Relaxed structures: In0.25Al0.5Ga0.25N/AlN on GaN(0001)

Each layer is strained to the substrate's lattice, and an alloy is one quasirandom cell.

A superlattice of the two layers (Al34Ga7In7N48), relaxed in r2SCAN:
96
Lattice="6.364 0 0 -3.182 5.5114 0 0 0 30.5194" pbc="T T T"
N 1.582 0.806 0.549
N 4.793 0.812 0.538
N -0.001 3.765 0.613
N 3.194 3.783 0.651
In 3.191 1.816 1.344
Ga -1.566 4.608 1.33
Ga 1.579 4.607 1.297
In 0.003 1.829 1.398
N 1.464 4.641 3.271
N -1.46 4.675 3.349
N 3.161 1.707 3.461
N 0.03 1.848 3.549
Al 0.022 3.696 3.994
In 3.168 3.699 4.031
Al 1.606 0.919 4.054
Ga 4.764 0.891 4.088
N 1.638 1.038 5.939
N 0.151 3.66 5.887
N 4.74 0.888 6.084
N 3.059 3.603 6.154
Ga 0.022 1.858 6.607
Al 3.169 1.83 6.672
In -1.552 4.593 6.664
Al 1.582 4.58 6.674
N 3.168 1.832 8.595
N 0.001 1.851 8.602
N 1.568 4.58 8.576
N -1.594 4.582 8.769
Al 4.769 0.904 9.131
Al 1.58 0.918 9.191
Al 0.005 3.678 9.22
Al 3.157 3.679 9.2
N 1.57 0.836 11.037
N 4.784 0.817 10.995
N 0.001 3.76 11.1
N 3.168 3.777 11.117
In 3.187 1.819 11.836
Ga -1.58 4.613 11.766
Ga 1.569 4.611 11.777
In -0.014 1.834 11.894
N 1.451 4.642 13.757
N -1.465 4.683 13.779
N 3.144 1.718 13.958
N 0.032 1.862 14.044
Al 1.597 0.897 14.537
Ga 4.759 0.897 14.545
Al -0.009 3.714 14.485
In 3.18 3.723 14.495
N 1.589 0.9 16.443
N -0.003 3.695 16.411
N 4.768 0.904 16.503
N 3.177 3.678 16.628
Al 0.003 1.844 16.997
Al 3.172 1.818 17.052
Al -1.579 4.598 17.063
Al 1.57 4.592 17.074
N 0.001 1.843 18.898
N 3.176 1.824 18.934
N -1.579 4.596 18.94
N 1.574 4.593 18.948
Al 1.586 0.92 19.488
Al 4.774 0.921 19.481
Al -0.003 3.669 19.5
Al 3.18 3.671 19.467
N 1.586 0.92 21.368
N 4.776 0.921 21.364
N -0.002 3.668 21.377
N 3.182 3.672 21.358
Al -0.001 1.834 21.932
Al 3.182 1.837 21.917
Al -1.595 4.592 21.92
Al 1.593 4.593 21.917
N 0 1.834 23.812
N 3.183 1.835 23.801
N -1.592 4.593 23.803
N 1.592 4.594 23.801
Al 1.593 0.918 24.364
Al 4.772 0.917 24.366
Al 0.001 3.674 24.354
Al 3.182 3.672 24.355
N 1.595 0.919 26.249
N 0.002 3.673 26.234
N 3.184 3.671 26.234
N 4.773 0.918 26.252
Al 0.003 1.842 26.8
Al 3.183 1.844 26.81
Al -1.59 4.586 26.79
Al 1.594 4.584 26.792
N 0.005 1.846 28.684
N 3.184 1.849 28.701
N -1.589 4.581 28.666
N 1.596 4.579 28.67
Al 1.589 0.901 29.217
Al 4.782 0.903 29.21
Al 0.001 3.686 29.242
Al 3.188 3.694 29.261

A superlattice of the two layers (Al36Ga6In6N48), relaxed in r2SCAN:
96
Lattice="6.364 0 0 -3.182 5.5114 0 0 0 30.5194" pbc="T T T"
N 3.162 1.704 0.655
N 0.03 1.85 0.735
N 1.469 4.639 0.654
N -1.466 4.663 0.719
Al 1.607 0.932 1.321
Al 0.022 3.677 1.315
Ga 4.765 0.912 1.366
In 3.167 3.663 1.362
N 1.642 1.055 3.222
N 0.148 3.644 3.209
N 4.739 0.897 3.379
N 3.066 3.602 3.481
Ga 0.024 1.852 3.929
Al 3.171 1.831 3.992
In -1.547 4.609 3.968
Al 1.58 4.58 3.979
N 0.006 1.846 5.929
N 3.168 1.828 5.919
N 1.569 4.58 5.893
N -1.59 4.583 6.086
Al 1.584 0.913 6.528
Al 4.771 0.901 6.458
Al 0.007 3.678 6.547
Al 3.161 3.68 6.521
N 4.788 0.815 8.324
N 1.575 0.831 8.382
N 0.004 3.759 8.439
N 3.175 3.778 8.449
Ga -1.577 4.61 9.124
Ga 1.576 4.613 9.116
In -0.015 1.83 9.236
In 3.195 1.82 9.175
N 1.465 4.647 11.102
N -1.465 4.678 11.169
N 3.162 1.715 11.297
N 0.027 1.854 11.388
Al 0.018 3.704 11.83
Al 1.605 0.92 11.885
Ga 4.763 0.894 11.929
In 3.168 3.707 11.877
N 0.146 3.666 13.739
N 1.637 1.038 13.778
N 4.741 0.89 13.927
N 3.061 3.609 14.013
Al 3.17 1.827 14.517
Ga 0.022 1.857 14.455
In -1.552 4.602 14.534
Al 1.579 4.588 14.533
N 3.169 1.821 16.438
N 1.567 4.59 16.446
N 0.001 1.844 16.459
N -1.592 4.593 16.657
Al 4.765 0.917 17.021
Al 3.155 3.659 17.047
Al 1.587 0.935 17.079
Al 0.009 3.665 17.088
N 4.77 0.918 18.927
N 3.162 3.663 18.944
N 1.585 0.934 18.964
N 0.009 3.664 18.969
Al -0.007 1.834 19.525
Al 3.18 1.837 19.517
Al -1.599 4.59 19.487
Al 1.589 4.593 19.517
N -0.006 1.833 21.411
N 3.183 1.835 21.405
N -1.596 4.591 21.389
N 1.59 4.596 21.405
Al 1.59 0.914 21.961
Al 4.77 0.917 21.974
Al -0.005 3.676 21.959
Al 3.182 3.674 21.963
N 1.593 0.916 23.853
N 4.771 0.917 23.862
N -0.001 3.676 23.852
N 3.182 3.673 23.854
Al 0.001 1.837 24.41
Al 3.18 1.838 24.421
Al -1.592 4.591 24.419
Al 1.592 4.59 24.421
N 0.004 1.838 26.296
N 3.182 1.839 26.314
N -1.591 4.591 26.309
N 1.595 4.59 26.315
Al 1.587 0.918 26.867
Al 4.781 0.922 26.862
Al -0.001 3.668 26.868
Al 3.187 3.675 26.887
N 4.787 0.925 28.745
N 1.585 0.919 28.755
N -0.001 3.666 28.755
N 3.191 3.677 28.791
Al 0.002 1.835 29.34
Al 3.189 1.815 29.307
Al -1.568 4.605 29.34
Al 1.577 4.607 29.306
